Relaxed structures from a DFT study of the etch step (*O)2ZrF2 + HCl(g) → (*O)ZrClF2···*OH (HCl adding across the Zr-O back bond; once the site has reacted with 1 HF; Zr in place of the reacting Si atom; the site also has a dative bond to *OH) on α-cristobalite SiO2(101) with 4.9 single silanols per nm²

They can include metastable forms, forms that only their symmetry keeps from distorting, and reference structures, such as a clean host or a free molecule. Many lattices were held, and may come from another functional. Learned potentials proposed many of the starting structures, and made any amorphous part.

A slab (2 F, 16 H, 63 O, 31 Si and 1 Zr atoms), relaxed in r2SCAN+rVV10 with the first 40 atoms held:
113
Lattice="12.8567 0 0 -2.0524 12.6918 0 0 0 25" pbc="T T F"
H 7.08 2.814 6
H 3.353 5.987 6
H -0.375 9.16 6
H 8.755 12.333 6
H 1.73 0.184 6.474
H 10.859 3.357 6.474
H 7.132 6.53 6.474
H 3.405 9.703 6.474
O 5.86 1.102 7.332
O 2.133 4.275 7.332
O 11.262 7.448 7.332
O 7.535 10.621 7.332
Si 6.589 2.542 7.355
Si 2.862 5.715 7.355
Si -0.866 8.888 7.355
Si 8.264 12.061 7.355
Si 2.254 0.295 7.843
O 9.267 0.518 7.774
Si 11.383 3.467 7.843
O 5.539 3.691 7.774
Si 7.656 6.64 7.843
O 1.812 6.864 7.774
Si 3.929 9.813 7.843
O 10.941 10.037 7.774
O 0 2.816 7.898
O 9.129 5.989 7.898
O 5.402 9.162 7.898
O 1.675 12.335 7.898
Si 5.232 0.017 8.345
O 2.383 1.84 8.29
Si 1.505 3.19 8.345
O 11.512 5.013 8.29
Si 10.634 6.363 8.345
O 7.785 8.186 8.29
Si 6.907 9.536 8.345
O 4.058 11.358 8.29
O 7.806 2.577 8.414
O 4.078 5.75 8.414
O 0.351 8.923 8.414
O 9.481 12.096 8.414
Si 5.378 4.892 8.85
Si 10.78 11.238 8.85
Si 9.105 1.716 8.859
O 10.408 2.67 8.866
O 6.676 5.854 8.863
Si 1.65 8.063 8.851
O 2.952 9.026 8.866
O -0.772 12.191 8.863
O 1.555 3.893 9.794
O 10.636 7.037 9.813
O 6.915 10.16 9.834
O 5.27 0.599 9.856
O 5.196 4.285 10.331
O 1.455 7.48 10.342
O 10.571 10.665 10.342
O 8.915 1.106 10.355
H 5.34 11.904 10.785
O 0.169 2.217 11.192
Si 0.889 3.664 11.239
Si 4.477 0.466 11.265
O 9.116 5.486 11.262
Si 9.967 6.859 11.272
Si 6.278 9.948 11.297
O 1.632 11.741 11.261
O 5.408 8.599 11.373
O 3.47 1.721 11.454
O 5.299 11.277 11.525
O -0.16 4.846 11.56
O 9.003 8.111 11.611
Si 9.505 1.445 11.851
Si 5.697 4.507 11.857
Si 1.937 7.694 11.875
Si 11.079 10.902 11.862
O 10.976 0.806 12.022
O 9.635 3.043 12.032
O 7.168 3.889 12.087
O 3.4 7.064 12.111
O -0.348 10.184 12.089
O 5.788 6.082 12.195
O 2.058 9.273 12.223
O -1.559 12.471 12.176
Si 12.517 1.159 12.312
Si 8.704 4.334 12.331
Si 1.183 10.625 12.344
O 2.04 3.723 12.377
O 11.148 6.829 12.374
Si 4.943 7.435 12.427
O 7.413 10.013 12.427
O 5.518 0.515 12.488
Si 3.33 2.793 12.677
Si -0.402 5.949 12.728
O 4.65 3.716 12.806
O 0.875 6.943 12.836
Si 8.772 9.194 12.804
O 10.004 10.237 12.861
O 8.544 0.778 12.95
Zr 4.925 12.476 13.551
O -0.126 1.816 13.787
O 8.877 4.863 13.847
O 1.446 11.317 13.801
O 5.252 7.912 13.937
H 0.781 1.777 14.128
O 2.959 2.037 14.071
O -0.75 5.209 14.133
F 4.96 10.589 14.108
H 9.77 5.04 14.17
H 5.093 8.847 14.151
H -0.382 4.332 14.287
O 8.639 8.52 14.26
H 3.547 1.339 14.379
H 7.847 8.003 14.445
H 1.322 10.768 14.58
F 6.546 0.538 15.253

A slab (1 Cl, 2 F, 17 H, 63 O, 31 Si and 1 Zr atoms), relaxed in r2SCAN+rVV10 with the first 40 atoms held:
115
Lattice="12.8567 0 0 -2.0524 12.6918 0 0 0 25" pbc="T T F"
H 7.08 2.814 6
H 3.353 5.987 6
H -0.375 9.16 6
H 8.755 12.333 6
H 1.73 0.184 6.474
H 10.859 3.357 6.474
H 7.132 6.53 6.474
H 3.405 9.703 6.474
O 5.86 1.102 7.332
O 2.133 4.275 7.332
O 11.262 7.448 7.332
O 7.535 10.621 7.332
Si 6.589 2.542 7.355
Si 2.862 5.715 7.355
Si -0.866 8.888 7.355
Si 8.264 12.061 7.355
Si 2.254 0.295 7.843
O 9.267 0.518 7.774
Si 11.383 3.467 7.843
O 5.539 3.691 7.774
Si 7.656 6.64 7.843
O 1.812 6.864 7.774
Si 3.929 9.813 7.843
O 10.941 10.037 7.774
O 0 2.816 7.898
O 9.129 5.989 7.898
O 5.402 9.162 7.898
O 1.675 12.335 7.898
Si 5.232 0.017 8.345
O 2.383 1.84 8.29
Si 1.505 3.19 8.345
O 11.512 5.013 8.29
Si 10.634 6.363 8.345
O 7.785 8.186 8.29
Si 6.907 9.536 8.345
O 4.058 11.358 8.29
O 7.806 2.577 8.414
O 4.078 5.75 8.414
O 0.351 8.923 8.414
O 9.481 12.096 8.414
Si 9.102 1.718 8.849
Si 10.78 11.237 8.85
O 10.409 2.665 8.869
Si 5.377 4.892 8.851
O 6.677 5.852 8.862
Si 1.649 8.063 8.853
O 2.953 9.023 8.865
O -0.773 12.191 8.864
O 5.291 0.632 9.833
O 1.565 3.864 9.808
O 10.665 7.034 9.811
O 6.909 10.174 9.834
O 5.201 4.291 10.335
O 1.455 7.478 10.344
O 10.551 10.669 10.34
O 8.9 1.114 10.357
H 5.277 11.889 10.978
O 0.146 2.206 11.209
Si 4.589 0.462 11.285
Si 0.916 3.63 11.261
O 9.13 5.51 11.261
Si 10.011 6.864 11.274
Si 6.329 9.922 11.315
O 1.745 11.732 11.265
O 5.458 8.573 11.361
O 3.557 1.685 11.534
O -0.116 4.824 11.589
O 9.066 8.121 11.613
O 5.368 11.228 11.68
Si 9.525 1.498 11.804
Si -1.75 10.892 11.845
Si 5.716 4.511 11.857
Si 1.959 7.688 11.871
O 9.664 3.08 11.991
O -0.3 10.205 11.992
O 10.954 0.811 12.068
O 7.192 3.887 12.063
O 3.428 7.056 12.077
O 5.83 6.083 12.198
O 2.075 9.259 12.233
O -1.566 12.464 12.172
Si 12.518 1.145 12.332
Si 8.715 4.359 12.319
Si 1.223 10.628 12.327
O 5.736 0.502 12.401
O 2.059 3.642 12.405
O 11.189 6.809 12.376
Si 4.965 7.425 12.416
O 7.471 9.974 12.433
Si 3.386 2.771 12.735
Si -0.361 5.937 12.746
O 4.675 3.743 12.823
O 0.918 6.925 12.846
Si 8.833 9.179 12.827
O 10.073 10.214 12.877
O 8.54 0.865 12.983
H 9.097 0.552 13.743
O -0.133 1.784 13.813
O 8.891 4.835 13.85
O 1.399 11.335 13.782
Zr 4.749 12.24 13.769
O 5.246 7.907 13.932
F 4.16 10.409 14.014
H 0.759 1.707 14.184
O 3.07 2.05 14.153
H 9.775 5.063 14.168
O -0.724 5.217 14.156
H 4.869 8.763 14.189
H -0.321 4.363 14.348
O 8.703 8.481 14.269
H 3.743 1.475 14.541
H 7.844 8.122 14.52
H 1.474 10.778 14.561
F 5.778 0.408 15.139
Cl 6.735 11.843 15.219

A slab (1 Cl, 2 F, 17 H, 63 O, 31 Si and 1 Zr atoms), relaxed in r2SCAN+rVV10 with the first 40 atoms held:
115
Lattice="12.8567 0 0 -2.0524 12.6918 0 0 0 25" pbc="T T F"
H 7.08 2.814 6
H 3.353 5.987 6
H -0.375 9.16 6
H 8.755 12.333 6
H 1.73 0.184 6.474
H 10.859 3.357 6.474
H 7.132 6.53 6.474
H 3.405 9.703 6.474
O 5.86 1.102 7.332
O 2.133 4.275 7.332
O 11.262 7.448 7.332
O 7.535 10.621 7.332
Si 6.589 2.542 7.355
Si 2.862 5.715 7.355
Si -0.866 8.888 7.355
Si 8.264 12.061 7.355
Si 2.254 0.295 7.843
O 9.267 0.518 7.774
Si 11.383 3.467 7.843
O 5.539 3.691 7.774
Si 7.656 6.64 7.843
O 1.812 6.864 7.774
Si 3.929 9.813 7.843
O 10.941 10.037 7.774
O 0 2.816 7.898
O 9.129 5.989 7.898
O 5.402 9.162 7.898
O 1.675 12.335 7.898
Si 5.232 0.017 8.345
O 2.383 1.84 8.29
Si 1.505 3.19 8.345
O 11.512 5.013 8.29
Si 10.634 6.363 8.345
O 7.785 8.186 8.29
Si 6.907 9.536 8.345
O 4.058 11.358 8.29
O 7.806 2.577 8.414
O 4.078 5.75 8.414
O 0.351 8.923 8.414
O 9.481 12.096 8.414
Si 5.378 4.893 8.849
Si 10.779 11.237 8.849
Si 9.108 1.718 8.854
O 10.408 2.673 8.864
O 6.676 5.854 8.862
Si 1.65 8.064 8.852
O 2.953 9.024 8.865
O -0.774 12.191 8.863
O 1.54 3.873 9.804
O 10.643 7.042 9.809
O 6.92 10.165 9.832
O 5.265 0.603 9.855
O 8.942 1.096 10.348
O 5.198 4.291 10.331
O 1.454 7.484 10.344
O 10.561 10.662 10.34
H 5.465 12.006 10.833
O 0.082 2.254 11.227
Si 0.861 3.674 11.248
Si 4.482 0.477 11.272
O 9.078 5.544 11.265
Si 9.962 6.893 11.264
Si 6.267 9.979 11.292
O 1.605 11.769 11.266
O 5.372 8.646 11.368
O 3.487 1.746 11.458
O 5.341 11.338 11.527
O -0.156 4.886 11.555
O 9.021 8.166 11.583
Si 9.466 1.499 11.852
Si 5.687 4.538 11.858
Si 1.928 7.719 11.877
Si 11.061 10.919 11.858
O 9.634 3.099 11.959
O 7.157 3.924 12.104
O 3.389 7.091 12.126
O -0.367 10.211 12.097
O -1.602 12.497 12.145
O 10.914 0.83 12.16
O 5.781 6.12 12.169
O 2.04 9.298 12.214
Si 12.481 1.177 12.348
Si 8.695 4.371 12.32
O 2.009 3.705 12.389
O 11.134 6.851 12.376
Si 4.934 7.469 12.42
O 7.397 10.019 12.431
Si 1.168 10.65 12.35
O 5.518 0.505 12.496
Si 3.328 2.811 12.681
Si -0.409 5.982 12.727
O 4.627 3.766 12.807
O 0.864 6.976 12.842
Si 8.764 9.214 12.798
O 8.435 0.912 12.919
O 9.979 10.279 12.872
Zr 4.909 12.483 13.598
O -0.113 1.785 13.835
O 8.903 4.858 13.846
O 1.417 11.332 13.81
O 5.265 7.942 13.928
F 4.69 10.564 14.014
H 0.807 1.757 14.142
O 2.979 2.053 14.08
H 9.801 5.046 14.149
O -0.764 5.239 14.129
H 5.036 8.865 14.141
O 8.636 8.506 14.238
H -0.331 4.401 14.326
H 3.606 1.4 14.412
H 7.815 8.036 14.43
H 8.102 12.44 14.399
H 1.411 10.755 14.578
F 6.364 0.546 15.252
Cl 7.35 11.843 15.256

A slab (1 Cl, 2 F, 17 H, 63 O, 31 Si and 1 Zr atoms), relaxed in r2SCAN+rVV10 with the first 40 atoms held:
115
Lattice="12.8567 0 0 -2.0524 12.6918 0 0 0 25" pbc="T T F"
H 7.08 2.814 6
H 3.353 5.987 6
H -0.375 9.16 6
H 8.755 12.333 6
H 1.73 0.184 6.474
H 10.859 3.357 6.474
H 7.132 6.53 6.474
H 3.405 9.703 6.474
O 5.86 1.102 7.332
O 2.133 4.275 7.332
O 11.262 7.448 7.332
O 7.535 10.621 7.332
Si 6.589 2.542 7.355
Si 2.862 5.715 7.355
Si -0.866 8.888 7.355
Si 8.264 12.061 7.355
Si 2.254 0.295 7.843
O 9.267 0.518 7.774
Si 11.383 3.467 7.843
O 5.539 3.691 7.774
Si 7.656 6.64 7.843
O 1.812 6.864 7.774
Si 3.929 9.813 7.843
O 10.941 10.037 7.774
O 0 2.816 7.898
O 9.129 5.989 7.898
O 5.402 9.162 7.898
O 1.675 12.335 7.898
Si 5.232 0.017 8.345
O 2.383 1.84 8.29
Si 1.505 3.19 8.345
O 11.512 5.013 8.29
Si 10.634 6.363 8.345
O 7.785 8.186 8.29
Si 6.907 9.536 8.345
O 4.058 11.358 8.29
O 7.806 2.577 8.414
O 4.078 5.75 8.414
O 0.351 8.923 8.414
O 9.481 12.096 8.414
Si 10.779 11.237 8.849
Si 9.104 1.716 8.854
O 10.407 2.67 8.867
Si 5.377 4.892 8.851
O 6.677 5.853 8.864
Si 1.652 8.064 8.852
O 2.952 9.029 8.865
O -0.772 12.189 8.862
O 1.525 3.881 9.802
O 10.628 7.033 9.814
O 6.925 10.172 9.828
O 5.294 0.6 9.853
O 8.901 1.094 10.34
O 5.191 4.288 10.334
O 1.485 7.49 10.349
O 10.568 10.651 10.336
H 5.221 11.793 10.759
O 1.647 11.737 11.228
Si 4.49 0.46 11.253
O 0.202 2.239 11.298
Si 0.911 3.69 11.283
O 9.174 5.471 11.314
Si 10.005 6.858 11.294
Si 6.318 9.924 11.295
O 5.499 8.546 11.361
O 3.489 1.709 11.453
O 5.291 11.221 11.539
O -0.12 4.883 11.621
O 9.015 8.095 11.636
Si 9.535 1.406 11.817
Si -1.758 10.888 11.848
O 10.997 0.745 11.935
Si 5.721 4.47 11.856
Si 1.99 7.718 11.873
O 9.66 2.999 12.027
O 7.198 3.838 12.03
O -0.325 10.161 12.047
O 3.455 7.087 12.103
O 5.826 6.037 12.23
O 2.111 9.302 12.21
O -1.528 12.455 12.152
Si 12.514 1.121 12.336
Si 8.729 4.29 12.32
Si 1.194 10.627 12.314
O 2.113 3.76 12.365
O 11.202 6.865 12.37
Si 5.004 7.408 12.429
O 7.448 10.033 12.423
O 5.541 0.477 12.474
Si 3.353 2.778 12.683
O 4.701 3.662 12.815
Si -0.344 6.008 12.782
Si 8.797 9.196 12.816
O 8.585 0.733 12.931
O 0.941 6.991 12.853
O 10.042 10.221 12.866
Zr 4.962 12.449 13.51
O 8.97 4.831 13.829
O 1.415 11.351 13.768
O 12.571 1.658 13.859
O 5.329 7.904 13.933
O 2.971 2 14.058
H 3.368 1.134 14.211
H 0.576 1.901 14.219
O -0.536 5.352 14.243
H 5.131 8.828 14.159
F 4.987 10.598 14.161
O 8.628 8.547 14.28
H 8.429 4.444 14.535
H 11.434 5.038 14.455
H 7.806 8.073 14.457
H 1.199 10.836 14.552
F 6.655 0.661 15.197
H 6.705 2.38 15.613
Cl 6.728 3.658 15.851

A slab (1 Cl, 2 F, 17 H, 63 O, 31 Si and 1 Zr atoms), relaxed in r2SCAN+rVV10 with the first 40 atoms held:
115
Lattice="12.8567 0 0 -2.0524 12.6918 0 0 0 25" pbc="T T F"
H 7.08 2.814 6
H 3.353 5.987 6
H -0.375 9.16 6
H 8.755 12.333 6
H 1.73 0.184 6.474
H 10.859 3.357 6.474
H 7.132 6.53 6.474
H 3.405 9.703 6.474
O 5.86 1.102 7.332
O 2.133 4.275 7.332
O 11.262 7.448 7.332
O 7.535 10.621 7.332
Si 6.589 2.542 7.355
Si 2.862 5.715 7.355
Si -0.866 8.888 7.355
Si 8.264 12.061 7.355
Si 2.254 0.295 7.843
O 9.267 0.518 7.774
Si 11.383 3.467 7.843
O 5.539 3.691 7.774
Si 7.656 6.64 7.843
O 1.812 6.864 7.774
Si 3.929 9.813 7.843
O 10.941 10.037 7.774
O 0 2.816 7.898
O 9.129 5.989 7.898
O 5.402 9.162 7.898
O 1.675 12.335 7.898
Si 5.232 0.017 8.345
O 2.383 1.84 8.29
Si 1.505 3.19 8.345
O 11.512 5.013 8.29
Si 10.634 6.363 8.345
O 7.785 8.186 8.29
Si 6.907 9.536 8.345
O 4.058 11.358 8.29
O 7.806 2.577 8.414
O 4.078 5.75 8.414
O 0.351 8.923 8.414
O 9.481 12.096 8.414
Si 5.378 4.892 8.849
Si 10.779 11.238 8.849
Si 9.106 1.716 8.859
O 10.407 2.672 8.866
O 6.675 5.855 8.862
Si 1.65 8.063 8.852
O 2.953 9.024 8.865
O -0.772 12.19 8.863
O 1.556 3.886 9.797
O 10.617 7.049 9.812
O 6.933 10.169 9.823
O 5.271 0.598 9.858
O 5.203 4.284 10.33
O 1.458 7.482 10.345
O 10.563 10.665 10.342
O 8.918 1.097 10.352
H 5.483 12.01 10.821
O 0.153 2.214 11.19
Si 0.889 3.653 11.241
O 9.124 5.472 11.247
Si 4.512 0.464 11.288
Si 9.968 6.846 11.277
Si 6.262 9.977 11.27
O 1.641 11.751 11.284
O 5.392 8.631 11.356
O 3.512 1.727 11.481
O 5.315 11.32 11.485
O -0.156 4.841 11.561
O 8.983 8.072 11.677
Si 9.49 1.437 11.859
Si 5.7 4.527 11.854
Si 1.939 7.699 11.878
Si 11.084 10.909 11.856
O 10.963 0.802 12.041
O 9.63 3.037 12.032
O 7.166 3.904 12.102
O 3.406 7.077 12.117
O -0.346 10.191 12.073
O 5.806 6.11 12.156
O 2.049 9.273 12.235
O -1.566 12.476 12.178
Si 12.506 1.161 12.317
Si 8.708 4.331 12.329
O 2.035 3.703 12.382
O 11.156 6.826 12.37
Si 4.952 7.453 12.407
O 7.41 10.046 12.39
Si 1.184 10.631 12.358
O 5.557 0.499 12.508
Si 3.346 2.805 12.692
Si -0.395 5.945 12.727
O 4.642 3.766 12.812
O 0.883 6.934 12.838
Si 8.757 9.227 12.788
O 8.504 0.782 12.932
O 10.006 10.238 12.858
Zr 4.936 12.408 13.585
O -0.123 1.823 13.788
O 8.908 4.884 13.836
O 1.407 11.31 13.823
O 5.295 7.924 13.916
F 4.587 10.487 13.91
H 0.785 1.772 14.127
O 2.991 2.062 14.096
O -0.758 5.211 14.132
H 5.013 8.831 14.133
H 9.814 4.995 14.157
H -0.369 4.345 14.304
O 8.519 8.681 14.306
H 3.602 1.392 14.423
H 7.822 8.02 14.417
H 1.446 10.725 14.585
H 7.626 10.281 15.059
F 6.479 0.477 15.264
Cl 7.145 11.411 15.5

A slab (1 Cl, 2 F, 17 H, 63 O, 31 Si and 1 Zr atoms), relaxed in r2SCAN+rVV10 with the first 40 atoms held:
115
Lattice="12.8567 0 0 -2.0524 12.6918 0 0 0 25" pbc="T T F"
H 7.08 2.814 6
H 3.353 5.987 6
H -0.375 9.16 6
H 8.755 12.333 6
H 1.73 0.184 6.474
H 10.859 3.357 6.474
H 7.132 6.53 6.474
H 3.405 9.703 6.474
O 5.86 1.102 7.332
O 2.133 4.275 7.332
O 11.262 7.448 7.332
O 7.535 10.621 7.332
Si 6.589 2.542 7.355
Si 2.862 5.715 7.355
Si -0.866 8.888 7.355
Si 8.264 12.061 7.355
Si 2.254 0.295 7.843
O 9.267 0.518 7.774
Si 11.383 3.467 7.843
O 5.539 3.691 7.774
Si 7.656 6.64 7.843
O 1.812 6.864 7.774
Si 3.929 9.813 7.843
O 10.941 10.037 7.774
O 0 2.816 7.898
O 9.129 5.989 7.898
O 5.402 9.162 7.898
O 1.675 12.335 7.898
Si 5.232 0.017 8.345
O 2.383 1.84 8.29
Si 1.505 3.19 8.345
O 11.512 5.013 8.29
Si 10.634 6.363 8.345
O 7.785 8.186 8.29
Si 6.907 9.536 8.345
O 4.058 11.358 8.29
O 7.806 2.577 8.414
O 4.078 5.75 8.414
O 0.351 8.923 8.414
O 9.481 12.096 8.414
Si 5.378 4.896 8.848
Si 9.105 1.715 8.858
O 10.407 2.668 8.866
O 6.678 5.853 8.863
Si 1.646 8.062 8.853
O 2.952 9.021 8.865
Si 10.781 11.238 8.853
O -0.768 12.189 8.865
O 5.246 0.631 9.843
O 1.572 3.867 9.804
O 10.657 7.022 9.816
O 6.935 10.16 9.837
O 5.195 4.321 10.345
O 1.422 7.469 10.334
O 8.904 1.099 10.352
O 10.573 10.685 10.351
H 5.635 12.014 11.032
O 0.167 2.174 11.183
Si 0.899 3.613 11.243
Si 4.592 0.473 11.309
O 9.106 5.489 11.257
Si 10.001 6.836 11.278
Si 6.351 9.924 11.318
O 5.437 8.603 11.371
O 1.944 11.696 11.496
O 3.543 1.662 11.589
O -0.157 4.785 11.563
O 9.063 8.097 11.622
O 5.45 11.288 11.652
Si 9.492 1.462 11.85
Si 5.707 4.546 11.867
Si 1.942 7.635 11.859
Si -1.718 10.906 11.857
O 10.95 0.795 12.029
O 9.653 3.061 11.991
O 3.421 6.999 11.991
O -0.244 10.27 11.97
O 7.165 3.869 12.069
O 5.825 6.109 12.249
O -1.569 12.472 12.22
Si 12.493 1.147 12.323
Si 8.707 4.331 12.32
O 2.085 9.19 12.26
O 5.832 0.686 12.392
H 6.255 1.562 12.368
O 2.047 3.658 12.385
O 11.179 6.772 12.38
Si 4.92 7.443 12.405
O 7.491 9.954 12.444
Si 1.264 10.563 12.46
Si -0.38 5.882 12.74
Si 3.357 2.795 12.758
O 4.679 3.728 12.815
O 0.915 6.852 12.83
Si 8.862 9.164 12.833
O 8.47 0.87 12.928
O 10.114 10.182 12.867
O -0.173 1.851 13.781
O 8.856 4.833 13.844
F 4.081 10.617 13.849
Zr 5.258 12.223 13.834
O 5.087 7.971 13.922
O 1.25 11.073 13.992
O -0.728 5.137 14.139
H 4.693 8.836 14.119
H 0.675 1.7 14.221
O 3.044 2.116 14.192
H 9.737 5.031 14.187
H -0.405 4.237 14.266
O 8.744 8.481 14.282
H 2.085 10.985 14.465
H 7.888 8.146 14.567
H 3.759 1.68 14.676
F 6.589 11.404 14.902
Cl 6.083 0.796 15.467

A slab (1 Cl, 2 F, 17 H, 63 O, 31 Si and 1 Zr atoms), relaxed in r2SCAN+rVV10 with the first 40 atoms held:
115
Lattice="12.8567 0 0 -2.0524 12.6918 0 0 0 25" pbc="T T F"
H 7.08 2.814 6
H 3.353 5.987 6
H -0.375 9.16 6
H 8.755 12.333 6
H 1.73 0.184 6.474
H 10.859 3.357 6.474
H 7.132 6.53 6.474
H 3.405 9.703 6.474
O 5.86 1.102 7.332
O 2.133 4.275 7.332
O 11.262 7.448 7.332
O 7.535 10.621 7.332
Si 6.589 2.542 7.355
Si 2.862 5.715 7.355
Si -0.866 8.888 7.355
Si 8.264 12.061 7.355
Si 2.254 0.295 7.843
O 9.267 0.518 7.774
Si 11.383 3.467 7.843
O 5.539 3.691 7.774
Si 7.656 6.64 7.843
O 1.812 6.864 7.774
Si 3.929 9.813 7.843
O 10.941 10.037 7.774
O 0 2.816 7.898
O 9.129 5.989 7.898
O 5.402 9.162 7.898
O 1.675 12.335 7.898
Si 5.232 0.017 8.345
O 2.383 1.84 8.29
Si 1.505 3.19 8.345
O 11.512 5.013 8.29
Si 10.634 6.363 8.345
O 7.785 8.186 8.29
Si 6.907 9.536 8.345
O 4.058 11.358 8.29
O 7.806 2.577 8.414
O 4.078 5.75 8.414
O 0.351 8.923 8.414
O 9.481 12.096 8.414
Si 9.102 1.718 8.845
Si 5.378 4.891 8.85
Si 10.778 11.236 8.847
O 10.409 2.665 8.871
O 6.676 5.853 8.861
Si 1.65 8.063 8.857
O 2.953 9.025 8.863
O -0.772 12.188 8.865
O 5.27 0.621 9.835
O 1.575 3.88 9.802
O 10.663 7.05 9.803
O 6.913 10.173 9.837
O 5.215 4.271 10.328
O 10.527 10.666 10.331
O 8.91 1.102 10.354
O 1.478 7.482 10.352
H 5.432 11.982 10.948
O 0.231 2.195 11.215
O 9.177 5.49 11.249
Si 4.661 0.508 11.331
Si 0.952 3.642 11.267
Si 10.025 6.865 11.271
Si 6.357 9.965 11.335
O 5.477 8.628 11.431
O 1.921 11.743 11.503
O 3.587 1.696 11.568
O -0.106 4.81 11.604
O 9.051 8.099 11.626
O 5.416 11.312 11.65
Si 9.592 1.48 11.777
Si 5.754 4.512 11.839
O -0.242 10.194 11.84
Si -1.702 10.867 11.812
Si 1.997 7.687 11.879
O 11.025 0.795 11.984
O 9.706 3.059 11.999
O 7.229 3.884 12.046
O 5.879 6.093 12.134
O 3.469 7.051 12.067
O -1.509 12.435 12.153
Si 12.581 1.118 12.309
Si 8.754 4.344 12.309
O 2.12 9.25 12.255
O 5.889 0.708 12.352
O 2.106 3.686 12.4
O 11.218 6.828 12.357
Si 5.004 7.416 12.423
O 7.527 10.039 12.431
Si 1.22 10.588 12.412
Si 3.42 2.805 12.749
Si -0.342 5.947 12.743
O 4.718 3.768 12.831
O 0.955 6.906 12.842
Si 8.867 9.188 12.821
O 10.145 10.174 12.864
O 8.634 0.821 12.965
Zr 4.77 12.3 13.694
O -0.125 1.735 13.804
O 8.93 4.83 13.837
H 9.042 0.898 13.857
F 4.572 10.386 13.942
O 1.035 11.052 13.94
O 5.303 7.805 13.962
H 0.74 1.631 14.224
O 3.1 2.095 14.173
H 9.818 5.038 14.159
O -0.74 5.251 14.156
H 4.982 8.676 14.243
O 8.705 8.521 14.275
H -0.262 4.461 14.428
H 1.754 11.503 14.407
H 7.882 8.059 14.472
H 3.759 1.497 14.551
F 3.136 12.575 14.762
Cl 8.154 0.146 15.668

A slab (1 Cl, 2 F, 17 H, 63 O, 31 Si and 1 Zr atoms), relaxed in r2SCAN+rVV10 with the first 40 atoms held:
115
Lattice="12.8567 0 0 -2.0524 12.6918 0 0 0 25" pbc="T T F"
H 7.08 2.814 6
H 3.353 5.987 6
H -0.375 9.16 6
H 8.755 12.333 6
H 1.73 0.184 6.474
H 10.859 3.357 6.474
H 7.132 6.53 6.474
H 3.405 9.703 6.474
O 5.86 1.102 7.332
O 2.133 4.275 7.332
O 11.262 7.448 7.332
O 7.535 10.621 7.332
Si 6.589 2.542 7.355
Si 2.862 5.715 7.355
Si -0.866 8.888 7.355
Si 8.264 12.061 7.355
Si 2.254 0.295 7.843
O 9.267 0.518 7.774
Si 11.383 3.467 7.843
O 5.539 3.691 7.774
Si 7.656 6.64 7.843
O 1.812 6.864 7.774
Si 3.929 9.813 7.843
O 10.941 10.037 7.774
O 0 2.816 7.898
O 9.129 5.989 7.898
O 5.402 9.162 7.898
O 1.675 12.335 7.898
Si 5.232 0.017 8.345
O 2.383 1.84 8.29
Si 1.505 3.19 8.345
O 11.512 5.013 8.29
Si 10.634 6.363 8.345
O 7.785 8.186 8.29
Si 6.907 9.536 8.345
O 4.058 11.358 8.29
O 7.806 2.577 8.414
O 4.078 5.75 8.414
O 0.351 8.923 8.414
O 9.481 12.096 8.414
Si 9.103 1.719 8.849
O 10.409 2.666 8.869
Si 5.377 4.892 8.853
O 6.678 5.852 8.862
Si 1.648 8.063 8.852
O 2.953 9.023 8.866
Si 10.779 11.237 8.85
O -0.773 12.189 8.864
O 5.286 0.619 9.839
O 1.574 3.868 9.805
O 10.673 7.033 9.811
O 6.907 10.174 9.835
O 5.2 4.302 10.343
O 1.445 7.47 10.337
O 10.543 10.67 10.34
O 8.91 1.118 10.358
H 5.137 11.768 11.005
O 0.192 2.177 11.198
Si 4.589 0.425 11.293
Si 0.937 3.613 11.26
O 9.154 5.486 11.251
Si 10.03 6.844 11.277
O 5.505 8.517 11.335
Si 6.349 9.886 11.318
O 1.757 11.692 11.264
O 3.557 1.643 11.561
O -0.112 4.789 11.598
O 9.079 8.093 11.628
O 5.372 11.167 11.727
Si 9.552 1.484 11.799
Si -1.738 10.872 11.841
Si 5.728 4.491 11.865
Si 1.969 7.662 11.859
O 10.984 0.798 12.046
O 9.682 3.063 12.013
O 7.208 3.868 12.043
O 3.441 7.026 12.026
O -0.291 10.178 11.954
O 2.097 9.229 12.231
O -1.543 12.44 12.184
Si 12.548 1.126 12.325
Si 8.727 4.345 12.315
O 5.836 6.054 12.254
Si 1.225 10.588 12.33
O 5.75 0.447 12.397
O 2.089 3.639 12.394
O 11.21 6.786 12.375
Si 4.967 7.403 12.405
O 7.49 9.948 12.434
Si 3.397 2.749 12.744
O 4.705 3.695 12.827
Si -0.344 5.909 12.75
O 0.94 6.891 12.84
Si 8.852 9.157 12.837
O 10.091 10.191 12.878
O 8.588 0.828 12.987
H 9.163 0.487 13.719
O -0.117 1.783 13.799
O 8.879 4.84 13.842
O 1.324 11.234 13.816
Zr 4.789 12.248 13.784
O 5.192 7.938 13.913
F 4.041 10.476 14.107
H 0.759 1.685 14.199
O 3.058 2.055 14.171
H 9.756 5.073 14.174
O -0.704 5.194 14.163
H 4.773 8.778 14.159
H -0.327 4.325 14.342
O 8.72 8.466 14.282
H 1.891 10.774 14.444
H 7.856 8.135 14.549
H 3.732 1.505 14.591
F 5.867 0.493 15.136
Cl 6.768 11.738 15.193
